Relaxed structures: amorphous Zn65Ga35 oxide

A learned potential made each cell by melting and quenching, and DFT then relaxed it at 0 K.

A cell of the glass, with its volume free (Ga16O54Zn30), relaxed in r2SCAN+rVV10:
100
Lattice="10.5954 0 0 0 10.5954 0 0 0 10.5954" pbc="T T T"
O 7.261 10.585 0.205
Zn 0.24 1.797 0.322
Zn 9.631 4.305 0.251
Zn 7.949 7.136 0.293
O 0.478 5.613 0.351
O 4.224 9.875 0.379
Zn 6.743 1.933 0.749
Ga 3.726 1.046 0.755
Ga 3.298 8.02 0.796
O 1.53 8.761 0.833
Ga 5.967 9.265 0.806
Ga 8.973 10.145 0.816
O 1.906 1.038 0.902
Ga 2.067 4.869 0.863
O 9.183 8.34 1.242
Zn 0.265 7.264 1.296
Zn 5.379 5.907 1.506
O 3.057 6.285 1.493
O 4.989 7.809 1.623
O 10.28 3.283 1.812
O 7.352 6.183 1.941
O 9.853 0.617 2.021
Zn 1.206 10.408 2.158
O 5.242 4.265 2.423
O 4.209 1.47 2.508
O 7.396 2.141 2.571
O 2.205 4.13 2.633
O 6.628 9.424 2.603
Zn 7.894 7.75 2.884
Ga 3.84 3.261 3.02
Ga 9.269 2.153 3.075
O 0.588 6.336 3.083
Ga 0.255 4.444 3.239
Zn 6.97 4.068 3.276
Zn 6.997 0.464 3.541
Zn 2.668 6.148 3.47
Zn 5.223 8.389 3.552
O 0.886 9.501 3.78
O 8.971 4.049 3.859
O 0.397 1.863 4.174
Zn 10.461 7.716 4.226
O 3.502 7.774 4.183
O 8.71 8.329 4.436
Zn 4.304 1.031 4.529
O 8.679 0.774 4.555
Ga 10.405 0.121 4.668
O 4.066 2.89 4.777
O 0.63 4.417 5.075
O 6.033 0.36 5.224
O 6.818 4.372 5.263
Zn 2.289 8.91 5.283
O 5.854 7.928 5.403
O 3.161 5.501 5.472
Ga 8.655 4.506 5.699
O 3.253 10.541 5.716
Ga 0.417 2.723 5.809
Ga 4.326 6.901 5.947
Zn 1.244 5.93 6.03
Zn 7.733 7.648 5.998
O 0.781 7.8 5.951
Zn 7.783 0.367 6.258
Zn 3.246 3.681 6.252
Zn 5.019 9.616 6.271
O 0.208 0.117 6.472
O 8.914 6.137 6.537
O 9.401 3.042 6.653
Ga 5.952 4.345 6.852
O 1.806 2.604 7.043
O 3.413 8.129 7.03
Zn 2.029 0.604 7.099
Zn 10.186 8.968 7.126
O 8.235 9.183 7.187
O 5.315 6.013 7.329
O 4.706 3.184 7.661
O 1.118 5.543 7.948
O 7.393 4.005 7.968
O 7.576 1.197 8.051
O 5.406 10.207 8.096
Zn 5.599 1.521 8.312
Zn 9.892 6.285 8.27
Zn 2.099 7.224 8.254
Ga 8.703 2.617 8.406
Zn 1.312 3.736 8.636
O 0.327 8.088 8.752
Zn 3.858 9.408 8.843
Zn 7.278 9.792 8.787
O 2.235 10.413 8.828
Zn 5.274 6.919 9.033
O 10.293 2.942 9.383
Zn 4.378 3.727 9.59
O 3.511 7.571 9.598
Ga 7.187 4.678 9.656
O 8.657 5.807 9.716
Ga 0.919 9.559 9.762
O 6.582 8.167 9.905
O 10.064 0.05 9.999
O 2.575 3.738 10.127
O 5.523 5.242 10.143
O 5.024 1.963 10.301
O 7.917 3.164 10.403

A cell of the glass, with its volume free (Ga16O54Zn30), relaxed in r2SCAN+rVV10:
100
Lattice="10.6174 0 0 0 10.6174 0 0 0 10.6174" pbc="T T T"
O 6.835 8.168 0.032
Ga 9.655 4.601 0.13
Zn 5.445 0.586 0.181
Zn 2.234 5.48 0.172
Zn 10.24 0.295 0.361
Zn 7.583 2.281 0.547
Ga 0.904 8.371 0.598
Ga 8.646 7.747 0.699
O 0.725 4.463 0.855
O 4.292 9.81 0.875
O 2.32 7.186 1.061
Zn 6.934 5.378 1.182
Zn 4.443 3.295 1.304
O 8.877 1.099 1.358
O 8.398 3.946 1.406
O 5.812 1.974 1.509
Ga 1.051 2.753 1.509
Zn 5.745 8.618 1.571
O 1.185 9.983 1.578
O 5.183 4.983 1.84
O 2.8 2.279 1.939
Zn 2.949 0.084 2.036
O 10.243 7.778 1.964
O 7.819 6.831 2.168
Ga 3.028 7.35 2.748
O 4.866 7.45 2.942
Zn 8.505 0.137 2.953
O 0.004 2.731 3.003
O 6.771 9.818 2.952
Ga 8.845 3.25 3.061
Zn 5.901 0.994 3.18
Ga 0.403 8.934 3.256
Ga 4.869 5.33 3.578
O 4.027 0.421 3.654
O 2.909 5.672 3.671
Ga 8.871 6.78 3.717
O 2.2 8.657 3.723
O 7.711 1.936 3.797
Zn 3.534 2.26 3.825
O 10.185 10.459 3.934
O 8.936 4.86 4.146
Zn 6.084 8.494 4.242
O 4.886 3.528 4.253
Zn 0.499 1.638 4.528
O 10.358 7.597 4.499
O 2.067 2.826 4.961
Ga 2.12 4.658 4.974
O 7.638 7.533 4.976
Zn 3.112 9.863 5.001
O 5.35 5.889 5.3
Zn 8.083 1.641 5.642
O 4.727 8.863 5.578
O 9.877 2.499 5.845
Ga 9.607 4.291 5.819
O 1.557 0.194 5.865
Zn 3.986 7.067 5.968
Zn 10.372 10.232 5.957
Zn 4.884 3.879 6.102
O 0.636 5.174 6.114
Zn 7.003 6.054 6.178
Zn 0.583 7.291 6.175
O 8.57 10.444 6.334
O 3.19 4.926 6.497
O 4.368 1.275 6.638
Zn 7.956 8.613 6.65
Zn 2.512 1.728 6.669
O 2.364 7.666 6.755
O 8.421 5.015 7.018
Zn 4.993 10.11 7.055
O 7.324 2.053 7.325
O 9.809 7.945 7.401
Ga 1.783 4.74 7.683
O 7.032 7.116 7.829
O 5.424 3.852 7.886
O 1.633 2.917 8.015
O 6.712 9.681 7.99
Ga 7.918 0.494 8.239
Zn 5.407 1.894 8.221
Zn 7.558 3.742 8.399
Zn 8.821 6.478 8.385
O 4.252 8.971 8.511
Ga 2.862 7.548 8.561
Zn 10.486 9.232 8.631
O 9.748 0.449 8.742
Zn 10.532 2.204 8.75
O 1.698 6.019 8.953
Ga 5.933 8.097 8.982
O 4.498 6.647 9.119
O 9.328 3.561 9.282
Ga 5.007 4.912 9.354
O 3.979 1.181 9.502
O 1.699 8.834 9.476
O 6.862 1.245 9.674
Zn 2.612 2.452 9.739
Zn 3.232 10.038 9.8
O 6.684 4.632 10.026
O 9.239 6.311 10.233
O 3.561 4.098 10.28
O 9.806 8.991 10.449
O 0.929 1.774 10.532

A cell of the glass, with its volume free (Ga16O54Zn30), relaxed in r2SCAN+rVV10:
100
Lattice="10.7106 0 0 0 10.7106 0 0 0 10.7106" pbc="T T T"
O 9.732 6.563 0.189
Zn 5.328 5.401 0.317
Ga 7.078 8.394 0.307
O 7.89 1.231 0.634
O 2.707 7.444 0.555
Zn 6.031 0.676 0.697
O 9.715 3.353 0.726
Ga 2.334 5.559 1.039
O 0.178 0.405 1.108
Zn 3.216 0.905 1.154
O 6.819 4.466 1.194
O 4.874 1.868 1.405
Ga 0.349 2.236 1.522
O 3.992 5.299 1.722
O 2.145 2.418 1.896
Zn 10.317 6.687 2.035
O 7.535 7.872 1.998
Ga 2.397 8.225 2.232
O 2.886 10.02 2.341
Zn 5.838 3.191 2.442
O 1.108 5.429 2.4
Zn 7.083 6.015 2.433
Zn 8.969 3.788 2.537
Zn 8.436 1.117 2.594
O 0.603 8.225 2.591
Zn 0.035 10.017 2.781
O 8.948 5.614 3.043
O 10.141 2.233 3.141
O 7.513 2.662 3.288
O 8.908 10.187 3.334
Ga 3.145 2.661 3.435
O 3.552 7.527 3.515
Ga 4.104 5.624 3.564
Ga 7.825 8.766 3.631
O 4.559 3.777 3.756
O 5.864 6.257 3.966
O 6.146 9.379 4.057
O 3.964 1.191 4.191
Zn 1.172 4.871 4.225
Ga 2.875 10.446 4.153
O 1.048 10.586 4.565
Ga 5.001 8.054 4.668
Zn 0.318 1.794 4.836
O 1.838 2.996 4.755
Ga 8.955 5.904 4.885
Zn 5.584 0.34 4.964
O 2.899 5.35 5.033
O 8.348 7.629 4.997
Zn 8.022 2.772 5.189
O 3.985 9.627 5.435
O 10.653 5.626 5.468
O 7.902 4.622 5.729
Zn 5.954 5.332 5.846
O 6.917 1.317 5.886
Zn 3.199 3.616 6.091
O 9.711 2.06 6.212
Zn 2.725 6.849 6.17
O 4.694 7.024 6.186
Ga 0.696 9.869 6.346
O 5.003 3.658 6.738
O 1.837 8.453 6.7
O 9.661 9.767 6.686
Zn 8.492 0.524 6.78
Zn 8.397 8.269 6.89
Ga 3.431 9.842 7.214
O 1.904 0.255 7.274
Zn 0.073 5.839 7.356
O 6.684 8.947 7.361
Zn 6.094 2.079 7.531
O 6.665 5.9 7.695
O 4.606 0.622 7.831
O 2.071 3.127 7.84
Zn 8.194 4.743 7.824
Zn 10.682 2.531 7.864
Zn 5.594 7.476 7.917
O 1.935 6.085 7.957
O 9.493 7.128 8.04
O 9.989 4.297 8.386
Zn 5.516 4.535 8.442
O 7.528 0.734 8.516
Zn 2.948 1.512 8.454
O 3.873 8.568 8.555
Zn 6.031 10.186 8.621
Zn 1.99 7.89 8.711
O 7.059 3.381 8.885
Ga 2.457 4.589 8.919
O 10.332 1.036 9.207
O 4.114 4.814 9.623
O 0.668 8.906 9.641
Ga 9.808 7.911 9.666
Ga 8.709 0.402 9.862
O 2.588 0.559 10.099
Ga 0.87 10.681 10.113
O 8.563 9.224 10.206
Zn 10.252 4.829 10.257
O 5.912 7.133 10.32
O 1.473 4.617 10.451
Zn 4.276 8.287 10.47
O 5.747 9.711 10.626
Zn 7.771 3.181 10.651

A cell of the glass, with its volume free (Ga16O54Zn30), relaxed in r2SCAN+rVV10:
100
Lattice="10.742 0 0 0 10.742 0 0 0 10.742" pbc="T T T"
O 8.526 4.081 0.055
O 8.45 6.992 0.081
O 5.497 8.857 0.19
Ga 6.29 10.63 0.308
O 3.072 4.126 0.44
Zn 6.497 4.858 0.69
O 7.996 9.872 0.689
Zn 10.175 7.373 0.912
O 1.612 0.943 1.004
O 0.452 5.714 0.99
Zn 7.18 8.031 1.046
Zn 3.58 1.4 1.135
Ga 1.34 9.834 1.126
Zn 4.251 7.881 1.411
O 5.08 6.131 1.453
O 5.403 0.751 1.613
O 9.652 1.834 1.583
Zn 8.851 3.578 1.946
O 2.83 9.09 1.853
Zn 8.894 0.073 2.124
Zn 3.831 4.691 2.167
O 6.97 3.944 2.329
O 0.039 10.059 2.513
Zn 0.447 1.383 2.621
Zn 5.93 2.284 2.609
O 3.892 2.739 2.645
Ga 0.687 5.625 2.816
O 7.468 7.383 2.864
O 10.411 7.275 2.999
O 9.987 4.522 3.331
O 2.378 5.399 3.291
Zn 5.712 6.61 3.34
O 5.053 8.503 3.258
Zn 8.746 6.124 3.481
Ga 3.449 9.316 3.714
O 7.848 10.59 3.671
Ga 0.199 8.835 3.931
Zn 6.879 8.995 4.018
Ga 2.995 2.098 4.124
O 3.659 0.363 4.195
O 1.158 1.908 4.216
O 4.995 5.14 4.256
O 1.934 8.543 4.436
O 6.562 2.333 4.452
Ga 6.373 4.098 4.918
Zn 3.172 5.151 5.036
Ga 7.784 1.06 5.069
O 8.015 5.029 5.051
Zn 9.746 3.788 5.206
O 10.273 9.886 5.292
Zn 0.433 0.802 5.623
O 3.126 3.232 5.561
O 6.825 7.745 5.607
Zn 4.806 0.111 5.714
O 9.333 1.898 5.729
O 9.768 7.011 5.942
O 4.181 8.952 5.885
O 6.718 0.101 6.184
Ga 8.027 6.482 6.22
Zn 2.48 8.168 6.289
O 2.313 6.151 6.433
O 0.208 4.356 6.6
O 5.937 4.027 6.701
Zn 9.968 8.885 6.844
Zn 4.486 2.891 6.939
Ga 5.589 8.224 6.872
Ga 0.429 6.201 6.99
Zn 1.726 3.25 7.078
O 4.33 1.05 7.335
O 1.131 1.382 7.396
O 0.938 8.092 7.448
Zn 9.898 1.934 7.709
Zn 6.188 0.519 7.992
O 7.512 6.249 7.965
Zn 3.37 5.839 8.107
O 3.253 3.911 8.218
O 4.677 7.185 8.16
O 8.642 3.382 8.257
Zn 6.877 4.4 8.284
O 5.927 9.374 8.288
O 8.941 8.89 8.428
Zn 2.806 0.624 8.512
O 10.228 6.104 8.749
Ga 8.686 7.193 9.025
Zn 1.47 8.196 9.291
Ga 4.546 8.691 9.287
O 2.916 9.547 9.339
Ga 9.707 4.44 9.381
O 9.721 1.119 9.501
O 2.321 6.497 9.63
O 6.75 1.04 9.704
Ga 4.075 3.365 9.813
O 0.605 3.648 9.759
O 5.79 4.043 9.84
Zn 9.297 10.042 9.909
O 3.69 1.596 9.969
Zn 8.071 2.332 9.976
Ga 1.65 5.052 10.503
Zn 0.329 1.933 10.632
O 0.235 8.922 10.685

A cell of the glass, with its volume free (Ga16O54Zn30), relaxed in r2SCAN+rVV10:
100
Lattice="10.8661 0 0 0 10.8661 0 0 0 10.8661" pbc="T T T"
Zn 2.867 2.657 0.335
Zn 0.023 3.95 0.337
O 3.37 7.043 0.261
O 0.727 5.667 0.457
O 0.048 0.595 0.709
O 2.799 9.989 0.654
O 9.122 3.395 0.83
O 3.367 4.544 0.799
Zn 7.701 8.22 0.83
Zn 4.829 9.743 0.842
Ga 9.256 10.673 1.147
Zn 10.538 7.338 1.164
O 9.371 8.901 1.41
Zn 5.154 3.586 1.481
Ga 1.651 0.211 1.639
O 6.027 8.173 1.584
Ga 2.312 5.983 1.688
O 1.493 7.823 1.816
O 2.552 1.743 2.007
Zn 8.258 4.852 2.061
O 6.349 4.885 2.286
O 9.401 6.289 2.399
Zn 9.588 2.459 2.475
O 5.263 10.617 2.492
Zn 5.495 6.586 2.57
O 8.793 0.681 2.742
O 5.575 2.366 3.038
Zn 4.037 1.161 3.084
O 1.143 5.191 3.056
O 3.648 6.192 3.096
Zn 6.84 0.848 3.195
O 0.943 10.434 3.209
Ga 1.532 8.689 3.445
Zn 5.914 9.115 3.568
O 8.375 3.555 3.657
Ga 10.625 6.189 3.812
Zn 6.44 3.78 4.047
Zn 10.237 0.331 4.136
O 10.816 2.356 4.126
O 3.253 8.951 4.176
Zn 2.57 5.073 4.33
O 0.067 7.954 4.289
O 5.93 7.413 4.433
Zn 3.948 7.206 4.813
O 6.76 10.483 4.767
O 3.183 1.059 4.957
Ga 9.598 3.476 5.033
Zn 1.672 2.422 5.099
O 10.138 5.225 5.35
O 3.177 3.729 5.448
Ga 3.176 10.179 5.58
O 1.864 6.379 5.747
O 6.048 3.262 5.845
O 10.049 10.695 5.898
Zn 4.425 2.26 5.962
Zn 10.734 8.908 5.976
Zn 6.271 6.901 6.382
O 1.827 9.27 6.462
Ga 6.468 10.178 6.501
O 8.889 2.822 6.596
O 4.361 6.578 6.628
Zn 0.973 5.018 6.677
O 7.502 5.502 6.833
O 0.973 3.042 6.903
O 4.533 10.424 6.873
Zn 9.223 6.214 7.013
Ga 7.298 3.69 7.11
Zn 3.933 4.785 7.178
Zn 2.595 7.325 7.286
Zn 9.329 0.684 7.412
O 9.957 7.896 7.407
O 6.228 8.561 7.444
O 7.48 0.132 7.83
O 4.088 2.861 7.869
Zn 10.225 3.357 8.029
O 10.438 5.212 8.208
Zn 1.647 10.047 8.166
Zn 2.242 2.528 8.286
Ga 4.688 9.189 8.362
O 2.454 5.607 8.593
O 7.063 3.018 8.834
O 2.988 8.6 8.841
O 10.606 10.351 8.778
O 2.068 0.772 9.034
O 9.735 1.874 9.047
Ga 9.912 8.68 9.057
O 5.117 5.03 9.16
Ga 5.287 3.186 9.281
Zn 0.745 6.073 9.435
Ga 7.267 10.196 9.486
Ga 0.386 1.076 9.789
O 8.219 8.611 9.799
O 5.483 9.885 9.875
Ga 3.665 5.585 10.066
O 0.482 7.973 10.07
Zn 8.228 2.305 10.228
O 1.21 2.863 10.176
Ga 2.221 8.422 10.75
O 7.954 0.444 10.839
O 4.822 2.402 10.846
